Relaxed surfaces of TaTe4Ti4 (I4/m)

Miller indices refer to the conventional cell with roughly a = 10.2 Å, c = 3.8 Å. A slab's termination, or an adsorbate's site, needn't be the most stable one. Unless it was free, the lattice is the bulk crystal's, which may come from another functional.

A (110) slab (4 Ta, 16 Te and 16 Ti atoms), relaxed in r2SCAN:
36
Lattice="7.8916 0 0 1.9751 7.3125 0 0 0 27.2358" pbc="T T F"
Te 3.947 5.884 7.407
Te 7.893 5.884 7.407
Ti 3.944 0.497 8.048
Ti 7.89 0.497 8.048
Te 1.974 2.487 8.423
Te 5.92 2.487 8.423
Ti 1.977 5.252 9.403
Ti 5.922 5.252 9.403
Ta 3.941 7.292 9.984
Ta 7.887 7.292 9.984
Ti 3.935 2.041 10.509
Ti 7.881 2.041 10.509
Te 3.938 4.781 11.454
Te 7.884 4.781 11.454
Ti 1.97 6.756 12
Ti 5.916 6.756 12
Te 1.956 1.49 12.48
Te 5.902 1.49 12.48
Te 1.936 5.793 14.755
Te 5.882 5.793 14.755
Ti 1.923 0.528 15.236
Ti 5.868 0.528 15.236
Te 3.9 2.502 15.782
Te 7.846 2.502 15.782
Ti 3.903 5.243 16.727
Ti 7.849 5.243 16.727
Ta 5.872 7.304 17.252
Ta 9.818 7.304 17.252
Ti 1.916 2.032 17.833
Ti 5.862 2.032 17.833
Te 1.918 4.796 18.813
Te 5.864 4.796 18.813
Ti 3.894 6.786 19.187
Ti 7.84 6.786 19.187
Te 3.891 1.399 19.829
Te 7.837 1.399 19.829

A (121) slab (4 Ta, 16 Te and 16 Ti atoms, net moment 0.2 μB), relaxed in r2SCAN:
36
Lattice="7.5746 0 0 1.5291 9.2678 0 0 0 26.2001" pbc="T T F"
Te 1.848 3.702 7.165
Te 3.859 7.674 8.102
Ti 2.333 1.219 8.271
Te 5.18 1.374 8.705
Ti 7.572 2.674 8.806
Ti 1.557 6.145 8.967
Ta 9.029 8.989 8.992
Ti 6.5 7.908 9.402
Te 6.588 5.13 9.749
Te 1.539 1.681 10.786
Ti 3.11 8.09 10.912
Te 2.958 5.271 11.205
Ti 6.508 0.593 11.273
Ta 8.122 6.949 11.505
Ti 8.064 4.061 11.954
Te 5.69 8.501 11.994
Ti 5.632 5.691 12.361
Te 5.587 2.877 12.747
Te 1.959 8.632 13.453
Ti 1.914 5.818 13.839
Te 1.857 3.008 14.206
Ti 7.057 7.448 14.246
Ta 6.999 4.56 14.695
Ti 7.084 1.648 14.927
Te 4.588 6.238 14.995
Ti 4.436 3.418 15.288
Te 4.478 0.56 15.414
Te 8.532 6.378 16.451
Ti 1.046 3.601 16.798
Ta 6.092 2.52 17.208
Ti 5.989 5.363 17.233
Ti 7.548 8.835 17.394
Te 0.837 0.867 17.496
Ti 3.684 1.022 17.929
Te 3.687 3.835 18.098
Te 5.698 7.807 19.035

A (231) slab (6 Ta, 24 Te and 24 Ti atoms, net moment 2.2 μB), relaxed in r2SCAN:
54
Lattice="7.5752 0 0 2.6032 12.002 0 0 0 28.0804" pbc="T T F"
Te 2.928 4.641 7.393
Te 2.482 9.925 7.847
Ti 8.144 3.169 8.013
Te 5.75 1.737 8.213
Ti 2.972 7.27 8.331
Ta 8.112 5.783 8.594
Ti 5.579 4.501 8.752
Te 5.736 7.347 8.84
Ti 8.17 8.567 9.193
Te 1.96 1.427 9.681
Ti 7.096 0.007 10.077
Ti 2.095 4.247 10.222
Ta 7.121 2.948 10.549
Te 7.164 10.697 10.665
Te 2.106 7.034 10.838
Ti 4.636 1.568 10.855
Ti 7.064 5.854 11.058
Te 4.691 4.367 11.404
Te 3.48 10.459 12.054
Ti 0.979 1.307 12.412
Ti 8.601 9.047 12.571
Te 0.964 4.136 12.828
Ta 8.668 11.947 12.807
Te 6.092 7.719 13.019
Ti 6.063 2.769 13.258
Ti 6.14 10.521 13.315
Te 3.637 1.349 13.561
Te 2.412 7.488 14.519
Ti 7.561 6.067 14.822
Ti 2.513 10.318 14.766
Te 7.533 1.118 15.061
Te 5.085 4.701 15.252
Ta 7.56 8.892 15.274
Ti 7.626 11.792 15.51
Ti 5.07 7.529 15.668
Te 5.173 10.38 16.027
Te 1.358 4.47 16.677
Ti 6.56 2.982 17.022
Te 3.944 1.803 17.243
Ti 8.988 7.269 17.226
Te 9.064 10.142 17.416
Ta 6.503 5.889 17.531
Ti 3.954 4.59 17.859
Ti 6.528 8.83 18.003
Te 4.089 7.41 18.399
Ti 5.454 0.27 18.888
Te 7.888 1.49 19.24
Ti 8.045 4.336 19.328
Ta 5.512 3.054 19.487
Ti 3.077 1.567 19.749
Te 7.874 7.099 19.867
Ti 5.481 5.668 20.067
Te 6.17 10.914 20.233
Te 3.121 4.196 20.687

A (101) slab (8 Ta, 32 Te and 32 Ti atoms), relaxed in r2SCAN:
72
Lattice="7.5752 0 0 1.0573 15.1122 0 0 0 29.6372" pbc="T T F"
Te 5.213 1.585 7.665
Te 5.763 9.083 7.714
Te 7.738 12.732 8.006
Ta 0.13 0.239 8.128
Te 7.178 5.409 8.12
Ti 2.629 0.95 8.788
Ti 3.16 8.523 8.795
Ti 8.071 10.085 9
Ti 7.484 2.723 9.082
Ti 1.598 6.047 9.795
Ti 6.758 7.625 9.865
Ti 2.038 13.549 9.875
Ti 6.054 0.132 10.013
Te 2.501 3.35 10.134
Te 3.051 10.9 10.142
Te 4.074 6.88 10.858
Te 4.501 14.429 10.865
Ta 0.985 0.982 11.13
Ta 1.614 8.542 11.17
Te 6.73 10.117 11.4
Te 6.105 2.608 11.459
Te 7.699 6.203 12.148
Te 8.123 13.741 12.206
Ti 3.458 1.821 12.311
Ti 4.082 9.388 12.307
Ti 0.978 3.435 12.586
Ti 1.574 11.031 12.598
Ti 2.639 6.978 13.339
Ti 3.069 14.528 13.328
Ti 7.128 1.062 13.656
Ti 7.727 8.627 13.667
Te 3.479 4.244 13.815
Te 4.071 11.813 13.798
Te 4.451 0.295 14.548
Te 5.055 7.849 14.549
Ta 2.039 1.917 14.838
Ta 2.64 9.475 14.798
Te 7.199 3.542 15.087
Te 7.803 11.097 15.088
Te 1.2 7.147 15.821
Te 1.665 14.69 15.838
Ti 4.527 2.764 15.968
Ti 5.126 10.329 15.98
Ti 2.04 4.413 16.296
Ti 2.667 11.976 16.307
Ti 3.105 0.36 17.038
Ti 3.701 7.957 17.049
Ti 0.597 2.003 17.328
Ti 1.221 9.57 17.325
Te 5.189 12.763 17.429
Te 4.556 5.189 17.488
Te 5.525 1.274 18.235
Te 6.149 8.784 18.177
Ta 3.065 2.85 18.466
Ta 3.694 10.409 18.505
Te 0.605 4.511 18.778
Te 1.235 12.075 18.77
Te 1.628 0.491 19.494
Te 2.178 8.042 19.502
Ti 6.2 11.26 19.622
Ti 5.496 3.766 19.77
Ti 3.081 5.344 19.84
Ti 3.698 12.955 19.76
Ti 4.183 1.306 20.635
Ti 4.771 8.669 20.553
Ti 1.519 2.868 20.841
Ti 2.05 10.441 20.847
Te 5.077 5.983 21.515
Ta 4.549 11.153 21.507
Te 5.573 13.772 21.63
Te 6.491 2.309 21.922
Te 7.041 9.806 21.97

A (301) slab (6 Ta, 24 Te and 24 Ti atoms, net moment 0.2 μB), relaxed in r2SCAN:
54
Lattice="9.3931 0 0 3.724 8.6377 0 0 0 28.9845" pbc="T T F"
Te 12.507 7.274 7.105
Te 8.066 8.443 7.221
Ti 5.257 2.302 8.044
Ti 5.611 7.639 8.039
Ti 9.343 1.01 8.425
Ta 2.689 1.818 8.39
Te 9.984 3.753 8.423
Te 6.202 4.931 8.451
Ti 3.362 4.607 8.552
Te 6.958 1.175 10.014
Ti 4.209 0.482 10.094
Te 1.389 0.066 10.482
Ti 7.857 3.842 10.503
Ta 4.945 3.299 10.582
Ti 2.07 2.822 10.803
Te 8.631 6.5 11.041
Ti 5.806 6.032 11.087
Te 3.027 5.479 11.161
Te 3.813 1.649 12.729
Ti 6.614 2.174 12.677
Te 9.368 2.795 12.704
Ti 10.269 5.495 13.11
Ti 4.607 4.315 13.247
Ta 7.434 4.901 13.184
Ti 8.256 7.631 13.661
Te 11.076 8.166 13.662
Te 5.495 7 13.768
Te 2.462 4.439 15.216
Te 6.274 3.274 15.323
Ti 9.093 3.808 15.324
Ti 3.349 7.124 15.737
Ta 9.916 6.538 15.8
Ti 7.081 5.944 15.874
Te 4.258 0.006 16.28
Ti 7.012 0.627 16.308
Te 9.813 1.153 16.256
Te 4.93 5.96 17.823
Te 8.718 4.939 17.943
Ti 11.544 5.407 17.897
Ti 5.886 8.617 18.182
Ta 12.405 8.14 18.402
Te 2.844 2.735 18.502
Ti 9.492 7.597 18.482
Ti 9.416 2.319 18.891
Te 6.668 1.626 18.971
Ti 4.595 6.832 20.432
Te 11.147 6.509 20.534
Ta 1.544 0.984 20.594
Ti 4.282 1.792 20.56
Te 7.366 7.686 20.561
Ti 8.368 0.5 20.94
Ti 2.346 3.8 20.946
Te 9.283 2.996 21.764
Te 4.843 4.166 21.879

A (211) slab (8 Ta, 32 Te and 32 Ti atoms), relaxed in r2SCAN:
72
Lattice="7.5752 0 0 -3.092 18.5568 0 0 0 27.1735" pbc="T T F"
Te 2.049 6.787 7.746
Ti 5.951 9.677 7.976
Ta -0.671 7.299 8.309
Te 5.638 4.798 8.787
Te 4.153 14.274 8.777
Te 0.238 15.763 8.833
Te 5.284 0.759 9.105
Te 3.519 10.169 9.127
Te 1.372 2.128 9.247
Ti 4.382 7.421 9.225
Te -0.152 11.518 9.323
Ti 2.851 16.609 9.314
Ti 0.806 4.893 9.393
Ti 0.954 8.916 9.426
Ti -0.39 18.275 9.615
Ti -2.031 15.924 10.489
Ta 0.003 0.038 10.732
Ti 6.536 2.764 10.732
Ta 5.919 9.318 10.686
Ti 4.908 12.111 10.668
Ti -0.79 6.563 10.797
Te 3.049 16.354 11.945
Ti 5.074 0.418 12.001
Te 4.355 7.073 11.977
Ti 3.419 9.723 12.002
Te 4.141 3.122 12.147
Te 0.805 8.482 12.115
Te 2.505 12.412 12.125
Ti 1.512 1.902 12.166
Ti -0.117 11.209 12.181
Te -0.658 17.739 12.221
Te 0.515 4.581 12.319
Te -1.123 13.849 12.313
Ti 5.926 8.918 13.52
Ta 4.957 11.592 13.537
Ta 6.572 2.374 13.636
Ti 3.968 14.259 13.616
Ti 4.469 18.264 13.557
Ti 5.602 5.048 13.653
Te 5.076 0.117 14.86
Te 3.438 9.385 14.854
Te 1.448 1.554 15.048
Ti 4.071 2.758 14.992
Te -0.187 10.844 15.026
Ti 2.442 12.065 15.007
Te 1.52 14.784 14.953
Te 3.149 5.485 15.058
Ti 0.534 4.244 15.171
Te -0.401 6.894 15.196
Ti -1.121 13.549 15.172
Te -2.187 16.169 15.228
Ti 4.743 7.404 16.375
Ti 4.993 11.202 16.44
Ta 3.951 13.928 16.441
Ti 6.621 1.856 16.505
Ta 5.61 4.649 16.487
Ti 2.893 16.6 16.683
Ti 1.252 14.249 17.559
Ti 2.999 5.051 17.747
Ti 3.147 9.073 17.779
Te 4.106 2.449 17.85
Ti -0.428 6.545 17.948
Te 2.582 11.838 17.926
Ti -1.989 15.914 17.859
Te 0.434 3.797 18.046
Te -1.33 13.208 18.067
Te 0.624 16.761 18.339
Te 5.891 9.169 18.386
Te 4.284 18.249 18.396
Ta 4.624 6.668 18.864
Ti 5.578 4.29 19.197
Te 1.905 7.18 19.426

A (101) slab (4 Ta, 16 Te and 16 Ti atoms, net moment 2.6 μB), relaxed in r2SCAN with the first 15 atoms held:
36
Lattice="7.5746 0 0 -0.5287 7.5567 0 0 0 29.3844" pbc="T T F"
Te 0.869 7.244 12.143
Ti 5.508 3.386 12.322
Ti 4.062 0.789 12.594
Ti 0.426 2.115 13.359
Ti 6.026 7.074 13.631
Te 3.09 3.216 13.809
Te 6.958 4.468 14.566
Ta 5.517 1.936 14.819
Te 3.547 6.96 15.071
Te 0.369 0.655 15.828
Ti 4.479 4.354 16.006
Ti 3.034 1.757 16.278
Ti 6.971 3.083 17.043
Ti 5.526 0.485 17.315
Te 2.061 4.184 17.494
Te 5.58 5.162 7.662
Te 1.777 6.833 7.982
Ta 7.25 0.212 8.102
Ti 6.412 2.658 8.797
Ti 4.313 7.371 9.098
Ti 1.443 1.183 9.82
Ti 7.012 6.113 9.973
Te 4.046 2.338 10.135
Te 0.428 3.564 10.876
Ta 6.509 0.993 11.134
Te 4.543 5.969 11.446
Te 5.918 5.447 18.239
Ta 4.509 2.885 18.48
Te 3.017 0.32 18.759
Te 6.97 1.618 19.513
Ti 3.417 5.253 19.745
Ti 2.03 2.731 19.872
Ti 5.988 4.144 20.65
Ti 4.58 1.3 20.836
Te 1.089 4.75 21.399
Te 4.754 6.302 21.947

A (101) slab (4 Ta, 16 Te and 16 Ti atoms, net moment 4.9 μB), relaxed in r2SCAN with the first 15 atoms held:
36
Lattice="7.5746 0 0 -0.5287 7.5567 0 0 0 29.3844" pbc="T T F"
Te 0.869 7.244 12.143
Ti 5.508 3.386 12.322
Ti 4.062 0.789 12.594
Ti 0.426 2.115 13.359
Ti 6.026 7.074 13.631
Te 3.09 3.216 13.809
Te 6.958 4.468 14.566
Ta 5.517 1.936 14.819
Te 3.547 6.96 15.071
Te 0.369 0.655 15.828
Ti 4.479 4.354 16.006
Ti 3.034 1.757 16.278
Ti 6.971 3.083 17.043
Ti 5.526 0.485 17.315
Te 2.061 4.184 17.494
Te 5.591 5.179 7.688
Ta 7.234 0.312 8.192
Te 1.751 6.663 8.152
Ti 6.384 2.69 8.833
Ti 4.29 7.356 9.086
Ti 1.451 1.191 9.808
Ti 7.012 6.11 9.961
Te 4.036 2.325 10.142
Te 0.444 3.563 10.874
Ta 6.497 1.003 11.164
Te 4.541 5.966 11.437
Te 5.92 5.448 18.236
Ta 4.512 2.883 18.472
Te 3.015 0.321 18.758
Te 6.973 1.618 19.512
Ti 3.42 5.255 19.741
Ti 2.032 2.735 19.872
Ti 5.983 4.142 20.65
Ti 4.583 1.297 20.832
Te 1.086 4.758 21.39
Te 4.755 6.303 21.946

A (411) slab (6 Ta, 24 Te and 24 Ti atoms), relaxed in r2SCAN:
54
Lattice="9.3931 0 0 3.203 10.607 0 0 0 27.818" pbc="T T F"
Te 8.444 7.938 7.246
Te 2.205 1.314 8.134
Ti 11.088 7.814 8.089
Te 4.467 7.934 8.525
Ti 6.743 9.617 8.525
Ta 9.631 9.864 8.969
Ti 12.461 10.339 9.245
Ti 4.582 1.385 9.546
Te 10.767 5.446 9.525
Te 7.36 1.863 9.646
Ti 8.986 7.576 10.145
Ti 4.065 5.724 10.232
Te 6.868 5.708 10.631
Ta 2.424 7.973 10.705
Te 7.486 9.84 11.11
Ti 5.298 8.027 11.296
Ti 10.29 10.255 11.548
Te 3.828 3.219 11.651
Te 3.716 10.32 11.944
Ti 6.668 3.308 12.121
Ti 2.149 5.487 12.286
Te 9.406 3.545 12.779
Ta 5.039 5.557 12.926
Te 9.924 7.773 12.907
Ti 7.846 5.862 13.376
Ti 3.326 7.883 13.453
Te 6.282 1.07 13.822
Te 6.136 7.998 13.996
Ti 9.091 1.185 14.365
Ti 4.571 3.206 14.442
Te 2.494 1.295 14.911
Ta 7.379 3.511 14.892
Te 3.011 5.523 15.039
Ti 10.268 3.581 15.532
Ti 5.749 5.76 15.697
Te 11.904 9.355 15.874
Te 8.589 5.849 16.167
Ti 5.331 9.42 16.27
Ti 7.119 1.041 16.522
Te 8.134 9.835 16.707
Ta 0.6 1.095 17.113
Te 5.549 3.36 17.187
Ti 8.352 3.345 17.586
Ti 3.432 1.492 17.673
Te 5.057 7.206 18.172
Te 1.65 3.622 18.293
Ti 7.836 7.683 18.272
Ti 3.159 9.336 18.573
Ta 5.99 9.811 18.849
Te 7.95 1.134 19.293
Ti 8.878 10.058 19.293
Ti 1.329 1.254 19.729
Te 10.213 7.754 19.684
Te 3.974 1.13 20.572

A (141) slab (6 Ta, 24 Te and 24 Ti atoms, net moment 1.8 μB), relaxed in r2SCAN:
54
Lattice="9.4063 0 0 -3.1975 10.6086 0 0 0 26.1693" pbc="T T F"
Te 5.97 5.476 7.361
Te 4.358 0.166 7.612
Te 0.503 4.286 7.665
Te 5.586 9.685 7.66
Ti 5.172 2.822 7.805
Ti 3.258 4.91 7.836
Ta 2.501 2.258 8.137
Ti -0.154 1.665 8.443
Ti -1.337 10.197 8.587
Ti 7.776 4.956 9.581
Ti 5.776 7.312 9.603
Te -0.748 7.673 9.559
Te 6.905 2.248 9.937
Te 3.003 6.732 9.916
Ta 4.969 4.505 9.986
Ti 4.141 1.633 10.196
Ti 2.089 3.994 10.211
Te 1.32 1.269 10.644
Te 1.719 9.912 11.706
Ta 7.358 6.626 11.929
Ti 0.873 7.225 11.877
Ti -1.083 9.379 11.884
Te -0.071 4.529 11.968
Te 5.51 8.875 11.967
Ti 6.604 3.89 12.241
Ti 4.555 6.17 12.257
Te 3.783 3.429 12.426
Te 7.382 1.526 13.743
Ti 4.561 1.065 13.929
Ti 3.412 9.393 13.912
Te 1.829 0.426 14.201
Te 2.456 6.689 14.203
Ta 0.609 8.938 14.24
Ti -0.356 6.184 14.286
Ti -2.312 8.338 14.292
Te 6.247 5.651 14.463
Te 0.438 3.686 15.525
Ti 9.075 0.961 15.959
Ti 7.023 3.322 15.973
Ta 6.195 0.45 16.184
Te 4.26 2.707 16.233
Te 4.964 8.832 16.253
Te -0.692 7.891 16.61
Ti 2.191 8.251 16.566
Ti 0.191 10.607 16.588
Ti -0.102 5.367 17.582
Ti 1.912 3.29 17.726
Ta -0.743 2.697 18.033
Ti 7.906 0.045 18.333
Ti 5.993 2.133 18.364
Te 1.255 0.669 18.504
Te 2.381 5.879 18.509
Te 6.806 4.789 18.558
Te 1.997 10.088 18.808
